Relaxed structures: Pnna BiTaO4(010) on Fm-3m Rb2S(110)

3 cells of BiTaO4(010) on 2 of Rb2S(110), with [100] along [1-10]; the film is strained by +3.7% and −3.1% in the plane and −0.5% along its normal. The learned potential PET-MAD placed the film on the substrate, for up to three pairs of terminations. DFT then relaxed up to 6 Å on each side of the interface, with the rest of the substrate held and the rest of the film rigid, and the same atoms of each slab alone.

The interface (24 Bi, 96 O, 28 Rb, 14 S and 24 Ta atoms), relaxed in r2SCAN+rVV10:
186
Lattice="5.4566 0 0 0 15.4337 0 0 0 56" pbc="T T F"
Rb 2.724 1.824 7.48
Rb 2.725 5.889 7.48
Rb 2.724 9.541 7.48
Rb 2.725 13.605 7.48
S 5.448 7.713 7.712
S 5.448 15.43 7.712
S 2.721 3.857 10.157
S 2.721 11.574 10.157
Rb 5.454 1.948 10.303
Rb 5.452 5.764 10.308
Rb 5.454 9.665 10.303
Rb 5.452 13.481 10.308
S 0 0 12.988
Rb 2.728 1.929 12.988
Rb 2.728 5.788 12.988
S 0 7.717 12.988
Rb 2.728 9.646 12.988
Rb 2.728 13.505 12.988
Rb 0 1.929 15.717
S 2.728 3.858 15.717
Rb 0 5.788 15.717
Rb 0 9.646 15.717
S 2.728 11.575 15.717
Rb 0 13.505 15.717
S 0 0 18.445
Rb 2.728 1.929 18.445
Rb 2.728 5.788 18.445
S 0 7.717 18.445
Rb 2.728 9.646 18.445
Rb 2.728 13.505 18.445
Rb 0.004 13.33 20.895
S 2.725 11.549 21.096
S 2.729 3.783 21.223
Rb 0.001 5.629 21.166
Rb 5.453 9.604 21.22
Rb -0.001 1.923 21.352
Rb 2.766 13.582 23.425
S 0.149 7.563 23.725
S 0.051 15.064 23.773
Rb 2.724 6.214 25.034
Rb 2.616 1.238 25.411
Bi 5.427 8.845 25.815
Rb 2.456 11.264 25.789
Bi 5.36 14.307 26.265
Bi 5.38 4.227 26.354
O 4.939 12.181 26.568
O 2 13.841 26.559
O 1.887 3.441 26.709
O 1.905 8.496 26.673
O 4.749 2.307 26.831
O 4.674 7.183 26.783
O 3.843 4.941 27.901
O 0.917 5.395 27.944
O 3.725 0.021 28.008
O 0.966 0.356 27.963
O 3.804 10.097 27.995
O 1.069 10.563 28.095
Ta 2.322 3.922 28.546
Ta 2.311 9.073 28.507
Ta 5.04 11.663 28.454
Ta 2.31 14.261 28.483
Ta 5.02 1.471 28.575
Ta 4.967 6.634 28.61
O 3.364 12.743 28.936
O 0.614 13.23 28.958
O 3.37 2.492 29.237
O 0.681 2.915 29.196
O 3.308 7.51 29.171
O 0.646 8.011 29.156
O 2.12 4.838 30.289
O 2.152 15.02 30.325
O 4.897 0.649 30.407
O 4.858 5.734 30.378
O 2.187 9.836 30.375
O 4.896 10.955 30.368
Bi 2.983 1.242 31.479
Bi 0.233 4.107 31.487
Bi 2.983 6.386 31.479
Bi 0.233 9.252 31.487
Bi 2.983 11.531 31.479
Bi 0.233 14.396 31.487
O 1.123 0.533 32.643
O 3.825 4.785 32.621
O 1.123 5.678 32.643
O 3.825 9.929 32.621
O 1.123 10.822 32.643
O 3.825 15.074 32.621
O 5.054 2.693 33.735
O 5.054 7.838 33.735
O 5.054 12.982 33.735
O 2.322 2.647 33.768
O 2.322 7.792 33.768
O 2.322 12.936 33.768
Ta 0.806 1.405 34.398
Ta 3.533 3.977 34.415
Ta 0.806 6.55 34.398
Ta 3.533 9.122 34.415
Ta 0.806 11.694 34.398
Ta 3.533 14.266 34.415
O 5.047 0.077 35.048
O 5.047 5.222 35.048
O 5.047 10.367 35.048
O 2.323 0.118 35.079
O 2.323 5.263 35.079
O 2.323 10.407 35.079
O 1.097 2.213 36.193
O 3.85 3.106 36.171
O 1.097 7.357 36.193
O 3.85 8.251 36.171
O 1.097 12.502 36.193
O 3.85 13.395 36.171
Bi 2.961 1.533 37.327
Bi 0.252 3.817 37.333
Bi 2.961 6.678 37.327
Bi 0.252 8.961 37.333
Bi 2.961 11.823 37.327
Bi 0.252 14.106 37.333
O 4.822 2.242 38.486
O 2.122 3.142 38.465
O 4.822 7.386 38.486
O 2.122 8.287 38.465
O 4.822 12.531 38.486
O 2.122 13.431 38.465
O 0.889 0.085 39.583
O 3.619 0.132 39.617
O 0.889 5.23 39.583
O 3.619 5.276 39.617
O 0.889 10.374 39.583
O 3.619 10.421 39.617
Ta 5.135 1.371 40.243
Ta 5.135 6.516 40.243
Ta 5.135 11.66 40.243
Ta 2.407 3.942 40.263
Ta 2.407 9.087 40.263
Ta 2.407 14.231 40.263
O 0.888 2.706 40.888
O 3.616 2.658 40.925
O 3.616 7.802 40.925
O 0.888 7.851 40.888
O 3.616 12.947 40.925
O 0.888 12.995 40.888
O 4.849 0.57 42.041
O 2.097 4.812 42.022
O 4.849 5.714 42.041
O 2.097 9.957 42.022
O 4.849 10.859 42.041
O 2.097 15.101 42.022
Bi 2.983 1.242 43.174
Bi 0.233 4.107 43.182
Bi 2.983 6.386 43.174
Bi 0.233 9.252 43.182
Bi 2.983 11.531 43.174
Bi 0.233 14.396 43.182
O 3.764 4.707 44.228
O 3.764 9.851 44.228
O 3.764 14.996 44.228
O 1.079 0.572 44.322
O 1.079 5.716 44.322
O 1.079 10.861 44.322
O 4.648 2.467 45.376
O 1.897 2.9 45.419
O 4.648 7.611 45.376
O 1.897 8.044 45.419
O 4.648 12.756 45.376
O 1.897 13.189 45.419
Ta 3.397 3.875 46.032
Ta 3.397 9.02 46.032
Ta 3.397 14.164 46.032
Ta 0.578 1.358 46.078
Ta 0.578 6.503 46.078
Ta 0.578 11.647 46.078
O 2.416 0.372 46.631
O 5.005 5.037 46.565
O 2.416 5.516 46.631
O 5.005 10.182 46.565
O 2.416 10.661 46.631
O 5.005 15.326 46.565
O 3.438 3.113 47.804
O 3.438 8.257 47.804
O 3.438 13.402 47.804
O 0.835 1.934 47.927
O 0.835 7.078 47.927
O 0.835 12.223 47.927
Bi 2.718 1.329 48.493
Bi 2.718 6.473 48.493
Bi 2.718 11.618 48.493

The strained slab of Pnna BiTaO4(010) alone (24 Bi, 96 O and 24 Ta atoms), relaxed in r2SCAN+rVV10:
144
Lattice="5.4566 0 0 0 15.4337 0 0 0 35.84" pbc="T T F"
Bi 0.453 4.006 6.788
Bi 0.453 9.151 6.788
Bi 0.453 14.296 6.788
O 2.357 3.399 7.312
O 2.357 8.545 7.311
O 2.357 13.689 7.312
O 5.218 2.191 7.425
O 5.218 7.335 7.425
O 5.218 12.48 7.425
O 0.789 4.955 8.637
O 0.789 10.1 8.637
O 0.789 15.245 8.637
O 3.677 0.272 8.656
O 3.677 5.417 8.656
O 3.676 10.562 8.656
Ta 5.255 1.47 9.225
Ta 2.619 3.978 9.161
Ta 5.255 6.614 9.225
Ta 2.619 9.122 9.161
Ta 5.255 11.759 9.225
Ta 2.619 14.267 9.161
O 1.318 2.422 9.809
O 1.318 7.567 9.809
O 1.318 12.711 9.809
O 4.017 2.865 9.865
O 4.017 8.01 9.865
O 4.017 13.155 9.865
O 2.13 4.759 10.922
O 2.13 9.903 10.922
O 2.13 15.048 10.922
O 4.898 0.629 11.019
O 4.898 5.774 11.019
O 4.898 10.918 11.019
Bi 2.975 1.226 12.069
Bi 0.224 4.091 12.076
Bi 2.975 6.37 12.069
Bi 0.224 9.236 12.076
Bi 2.975 11.515 12.069
Bi 0.224 14.38 12.076
O 1.115 0.517 13.232
O 3.817 4.769 13.21
O 1.115 5.662 13.232
O 3.817 9.913 13.21
O 1.115 10.806 13.232
O 3.817 15.058 13.21
O 5.045 2.677 14.325
O 5.045 7.822 14.325
O 5.045 12.966 14.325
O 2.313 2.631 14.357
O 2.313 7.776 14.357
O 2.313 12.92 14.357
Ta 0.797 1.389 14.988
Ta 3.525 3.961 15.004
Ta 0.797 6.534 14.988
Ta 3.525 9.106 15.004
Ta 0.797 11.678 14.988
Ta 3.525 14.25 15.004
O 5.039 0.061 15.637
O 5.039 5.206 15.637
O 5.039 10.35 15.637
O 2.315 0.102 15.669
O 2.315 5.247 15.669
O 2.315 10.391 15.669
O 1.088 2.197 16.782
O 3.841 3.09 16.761
O 1.088 7.341 16.782
O 3.841 8.235 16.761
O 1.088 12.486 16.782
O 3.841 13.379 16.761
Bi 2.952 1.517 17.916
Bi 0.244 3.801 17.922
Bi 2.952 6.662 17.916
Bi 0.244 8.945 17.922
Bi 2.952 11.807 17.916
Bi 0.244 14.09 17.922
O 4.813 2.226 19.076
O 2.113 3.126 19.055
O 4.813 7.37 19.076
O 2.113 8.271 19.055
O 4.813 12.515 19.076
O 2.113 13.415 19.055
O 0.88 0.069 20.172
O 3.61 0.116 20.206
O 0.88 5.214 20.172
O 3.61 5.26 20.206
O 0.88 10.358 20.172
O 3.61 10.405 20.206
Ta 5.126 1.355 20.832
Ta 5.126 6.5 20.832
Ta 5.126 11.644 20.832
Ta 2.398 3.926 20.852
Ta 2.398 9.071 20.852
Ta 2.398 14.215 20.852
O 3.607 2.642 21.515
O 0.879 2.69 21.477
O 0.879 7.835 21.477
O 3.607 7.786 21.515
O 3.607 12.931 21.515
O 0.879 12.979 21.477
O 4.84 0.554 22.631
O 2.088 4.796 22.611
O 4.84 5.698 22.631
O 2.088 9.941 22.611
O 4.84 10.843 22.631
O 2.088 15.085 22.611
Bi 2.975 1.226 23.764
Bi 0.224 4.091 23.771
Bi 2.975 6.37 23.764
Bi 0.224 9.236 23.771
Bi 2.975 11.515 23.764
Bi 0.224 14.38 23.771
O 3.755 4.691 24.817
O 3.755 9.835 24.817
O 3.755 14.98 24.817
O 1.07 0.556 24.912
O 1.07 5.7 24.912
O 1.07 10.845 24.912
O 4.639 2.451 25.965
O 1.888 2.884 26.009
O 4.639 7.595 25.965
O 1.888 8.028 26.009
O 4.639 12.74 25.965
O 1.888 13.173 26.009
Ta 3.389 3.859 26.622
Ta 3.389 9.004 26.622
Ta 3.389 14.148 26.622
Ta 0.569 1.342 26.668
Ta 0.569 6.487 26.668
Ta 0.569 11.631 26.668
O 2.407 0.356 27.221
O 4.996 5.021 27.154
O 2.407 5.5 27.221
O 4.996 10.166 27.154
O 2.407 10.645 27.221
O 4.996 15.31 27.154
O 3.43 3.097 28.393
O 3.43 8.241 28.393
O 3.43 13.386 28.393
O 0.826 1.918 28.516
O 0.826 7.062 28.516
O 0.826 12.207 28.516
Bi 2.709 1.313 29.082
Bi 2.709 6.457 29.082
Bi 2.709 11.602 29.082
